Relaxed structures from a DFT study of these cases:
- perovskite SrTiO3 with 1 Hf for Ti in 8 formula units; stress-free
- perovskite SrHfO3; stress-free

They can include metastable forms, forms that only their symmetry keeps from distorting, and reference structures, such as a clean host or a free molecule. Many lattices were held, and may come from another functional. Learned potentials proposed many of the starting structures, and made any amorphous part.

A crystal, started in the perovskite structure (1 Hf, 24 O, 8 Sr and 7 Ti atoms), loosely relaxed in PBEsol with the lattice free:
40
Lattice="7.8477 -0.006 -0.0109 -0.006 7.8473 -0.0112 -0.0109 -0.0112 7.8178" pbc="T T T"
O 1.792 2.242 0.037
Sr 3.906 3.908 -0.008
Sr 7.768 3.938 0.007
Sr 3.912 7.76 0.003
Sr 7.787 7.776 0.017
O 2.007 0.022 1.711
O 3.963 2.019 1.708
Ti 1.896 1.893 1.928
O 5.942 3.942 1.858
Ti 5.847 5.847 1.932
O 0.007 5.941 1.861
O 5.86 0.006 1.974
Ti 5.82 1.92 1.959
Ti 1.919 5.828 1.979
O 3.941 5.862 1.978
O 0.023 1.926 2.13
O 1.934 3.963 2.138
O 2.221 1.773 3.813
Sr 3.936 3.909 3.827
Sr 7.775 3.946 3.847
O 5.695 2.022 3.854
O 5.956 5.84 3.863
O 1.905 6.116 3.859
Sr 3.953 7.785 3.859
Sr 7.802 7.802 3.868
O 7.792 2.16 5.592
O 2.182 3.996 5.609
O 6.083 0.006 5.767
Hf 1.955 1.961 5.838
Ti 5.805 5.818 5.843
O 3.95 6.082 5.77
Ti 5.893 1.88 5.886
O 5.712 3.945 5.889
O 0.009 5.705 5.888
Ti 1.887 5.862 5.88
O 1.775 7.792 6.041
O 3.997 1.785 6.058
O 6.121 1.91 7.781
O 2.035 5.692 7.783
O 5.835 5.953 7.781

A crystal, started in the perovskite structure (HfSr8Ti7O24), relaxed in PBEsol with the lattice free:
{"group": "R3", "cell": {"a": 11.094, "c": 13.563}, "sites": [["Hf", "3a", 0, 0, 0.2488], ["O", "9b", 0.0068, 0.269, 0.9943], ["O", "9b", 0.0076, 0.2373, 0.4957], ["O", "9b", 0.0598, 0.1739, 0.1661], ["O", "9b", 0.0684, 0.6717, 0.1748], ["O", "9b", 0.076, 0.9093, 0.6677], ["O", "9b", 0.1036, 0.6723, 0.6733], ["O", "9b", 0.1661, 0.0761, 0.8335], ["O", "9b", 0.1697, 0.1126, 0.3392], ["Sr", "3a", 0, 0, 0.4961], ["Sr", "3a", 0, 0, 0.9928], ["Sr", "9b", 0.0077, 0.503, 0.4939], ["Sr", "9b", 0.1688, 0.3408, 0.3278], ["Ti", "3a", 0, 0, 0.744], ["Ti", "9b", 0.0019, 0.5022, 0.2416], ["Ti", "9b", 0.0053, 0.503, 0.7428]]}

A crystal, started in the perovskite structure (HfSr8Ti7O24), relaxed in r2SCAN+rVV10 with the lattice free:
{"group": "R3", "cell": {"a": 11.107, "c": 13.58}, "sites": [["Hf", "3a", 0, 0, 0.2488], ["O", "9b", 0.0062, 0.267, 0.9944], ["O", "9b", 0.0072, 0.239, 0.4957], ["O", "9b", 0.0623, 0.1734, 0.1653], ["O", "9b", 0.0703, 0.671, 0.1737], ["O", "9b", 0.0771, 0.9107, 0.6673], ["O", "9b", 0.1012, 0.6718, 0.6725], ["O", "9b", 0.1662, 0.0773, 0.8332], ["O", "9b", 0.1702, 0.11, 0.3382], ["Sr", "3a", 0, 0, 0.4972], ["Sr", "3a", 0, 0, 0.9936], ["Sr", "9b", 0.0069, 0.5027, 0.4947], ["Sr", "9b", 0.169, 0.3401, 0.3289], ["Ti", "3a", 0, 0, 0.7447], ["Ti", "9b", 0.0019, 0.5019, 0.2424], ["Ti", "9b", 0.0048, 0.5026, 0.7434]]}

A crystal, started in the perovskite structure (HfSr8Ti7O24), relaxed in LDA with the lattice free:
{"group": "R3", "cell": {"a": 10.991, "c": 13.409}, "sites": [["Hf", "3a", 0, 0, 0.2488], ["O", "9b", 0.0071, 0.2698, 0.9927], ["O", "9b", 0.0075, 0.2365, 0.4942], ["O", "9b", 0.0576, 0.1736, 0.1652], ["O", "9b", 0.0682, 0.6727, 0.1745], ["O", "9b", 0.0762, 0.9093, 0.6668], ["O", "9b", 0.1048, 0.6732, 0.6729], ["O", "9b", 0.166, 0.076, 0.8327], ["O", "9b", 0.1699, 0.1147, 0.3387], ["Sr", "3a", 0, 0, 0.4969], ["Sr", "3a", 0, 0, 0.9942], ["Sr", "9b", 0.0084, 0.5038, 0.4951], ["Sr", "9b", 0.169, 0.3415, 0.3288], ["Ti", "3a", 0, 0, 0.7457], ["Ti", "9b", 0.0019, 0.502, 0.2435], ["Ti", "9b", 0.004, 0.5022, 0.7442]]}
